Relaxed structures: LaNiGeN

One point defect at a time was put into LaNiGeN: Ni-on-Ge antisite; La vacancy. The perfect cell has 32 atoms. Its lattice was held, and the atoms relaxed.

LaNiGeN (P4/nmm), relaxed in r2SCAN+rVV10:
{"group": "P4/nmm", "origin": 2, "cell": {"a": 3.836, "c": 8.629}, "sites": [["Ge", "2c", 0.25, 0.25, 0.8489], ["La", "2c", 0.25, 0.25, 0.3458], ["N", "2c", 0.25, 0.25, 0.6265], ["Ni", "2a", 0.25, 0.75, 0]]}

A neutral Ni-on-Ge antisite in LaNiGeN (P4/nmm), 32-atom cell, relaxed in r2SCAN (doubtful: the result may have an error that comes from the set-up or the analysis):
{"group": "I4mm", "cell": {"a": 7.705, "c": 17.276}, "sites": [["Ge", "2a", 0, 0, 0.9239], ["Ge", "4b", 0, 0.5, 0.4263], ["Ge", "8c", 0.2495, 0.2495, 0.0753], ["La", "2a", 0, 0, 0.1731], ["La", "2a", 0, 0, 0.673], ["La", "4b", 0, 0.5, 0.1733], ["La", "8c", 0.2472, 0.2472, 0.3272], ["N", "2a", 0, 0, 0.3117], ["N", "2a", 0, 0, 0.814], ["N", "4b", 0, 0.5, 0.3145], ["N", "8c", 0.2492, 0.2492, 0.6865], ["Ni", "2a", 0, 0, 0.4164], ["Ni", "8d", 0, 0.2434, 0.5013], ["Ni", "8d", 0, 0.2493, 0.9996]]}

A neutral Ni-on-Ge antisite in LaNiGeN (P4/nmm), 32-atom cell, relaxed in PBEsol (doubtful: the result may have an error that comes from the set-up or the analysis):
{"group": "I4mm", "cell": {"a": 7.623, "c": 17.236}, "sites": [["Ge", "2a", 0, 0, 0.9234], ["Ge", "4b", 0, 0.5, 0.4255], ["Ge", "8c", 0.2499, 0.2499, 0.0764], ["La", "2a", 0, 0, 0.1732], ["La", "2a", 0, 0, 0.6738], ["La", "4b", 0, 0.5, 0.174], ["La", "8c", 0.2469, 0.2469, 0.3266], ["N", "2a", 0, 0, 0.3101], ["N", "2a", 0, 0, 0.8137], ["N", "4b", 0, 0.5, 0.3138], ["N", "8c", 0.2489, 0.2489, 0.6873], ["Ni", "2a", 0, 0, 0.4145], ["Ni", "8d", 0, 0.2423, 0.501], ["Ni", "8d", 0, 0.2497, 0.9999]]}

A neutral Ni-on-Ge antisite in LaNiGeN (P4/nmm), 32-atom cell, relaxed in r2SCAN+rVV10 (doubtful: the result may have an error that comes from the set-up or the analysis):
{"group": "I4mm", "cell": {"a": 7.672, "c": 17.257}, "sites": [["Ge", "2a", 0, 0, 0.9239], ["Ge", "4b", 0, 0.5, 0.4263], ["Ge", "8c", 0.2496, 0.2496, 0.0754], ["La", "2a", 0, 0, 0.173], ["La", "2a", 0, 0, 0.6729], ["La", "4b", 0, 0.5, 0.1732], ["La", "8c", 0.2471, 0.2471, 0.3273], ["N", "2a", 0, 0, 0.3116], ["N", "2a", 0, 0, 0.814], ["N", "4b", 0, 0.5, 0.3144], ["N", "8c", 0.2492, 0.2492, 0.6866], ["Ni", "2a", 0, 0, 0.4164], ["Ni", "8d", 0, 0.2434, 0.5012], ["Ni", "8d", 0, 0.2493, 0.9996]]}

A neutral La vacancy in LaNiGeN (P4/nmm), 32-atom cell, relaxed in r2SCAN:
{"group": "I4mm", "cell": {"a": 7.705, "c": 17.276}, "sites": [["Ge", "2a", 0, 0, 0.4322], ["Ge", "2a", 0, 0, 0.9228], ["Ge", "4b", 0, 0.5, 0.4221], ["Ge", "8c", 0.2426, 0.2426, 0.0786], ["La", "2a", 0, 0, 0.6704], ["La", "4b", 0, 0.5, 0.1723], ["La", "8c", 0.2441, 0.2441, 0.322], ["N", "2a", 0, 0, 0.3247], ["N", "2a", 0, 0, 0.814], ["N", "4b", 0, 0.5, 0.3113], ["N", "8c", 0.235, 0.235, 0.6857], ["Ni", "8d", 0, 0.2512, 0.9988], ["Ni", "8d", 0, 0.2556, 0.5025]]}

A neutral La vacancy in LaNiGeN (P4/nmm), 32-atom cell, relaxed in PBEsol:
{"group": "I4mm", "cell": {"a": 7.623, "c": 17.236}, "sites": [["Ge", "2a", 0, 0, 0.4314], ["Ge", "2a", 0, 0, 0.9216], ["Ge", "4b", 0, 0.5, 0.4215], ["Ge", "8c", 0.242, 0.242, 0.0793], ["La", "2a", 0, 0, 0.6704], ["La", "4b", 0, 0.5, 0.1728], ["La", "8c", 0.2445, 0.2445, 0.3222], ["N", "2a", 0, 0, 0.3237], ["N", "2a", 0, 0, 0.8125], ["N", "4b", 0, 0.5, 0.3107], ["N", "8c", 0.2354, 0.2354, 0.6865], ["Ni", "8d", 0, 0.251, 0.9984], ["Ni", "8d", 0, 0.2556, 0.5029]]}

A neutral La vacancy in LaNiGeN (P4/nmm), 32-atom cell, relaxed in r2SCAN+rVV10:
{"group": "I4mm", "cell": {"a": 7.672, "c": 17.257}, "sites": [["Ge", "2a", 0, 0, 0.432], ["Ge", "2a", 0, 0, 0.9225], ["Ge", "4b", 0, 0.5, 0.4222], ["Ge", "8c", 0.2421, 0.2421, 0.0787], ["La", "2a", 0, 0, 0.6701], ["La", "4b", 0, 0.5, 0.1723], ["La", "8c", 0.2442, 0.2442, 0.3222], ["N", "2a", 0, 0, 0.3244], ["N", "2a", 0, 0, 0.8136], ["N", "4b", 0, 0.5, 0.3114], ["N", "8c", 0.2355, 0.2355, 0.6858], ["Ni", "8d", 0, 0.251, 0.9987], ["Ni", "8d", 0, 0.2555, 0.5027]]}
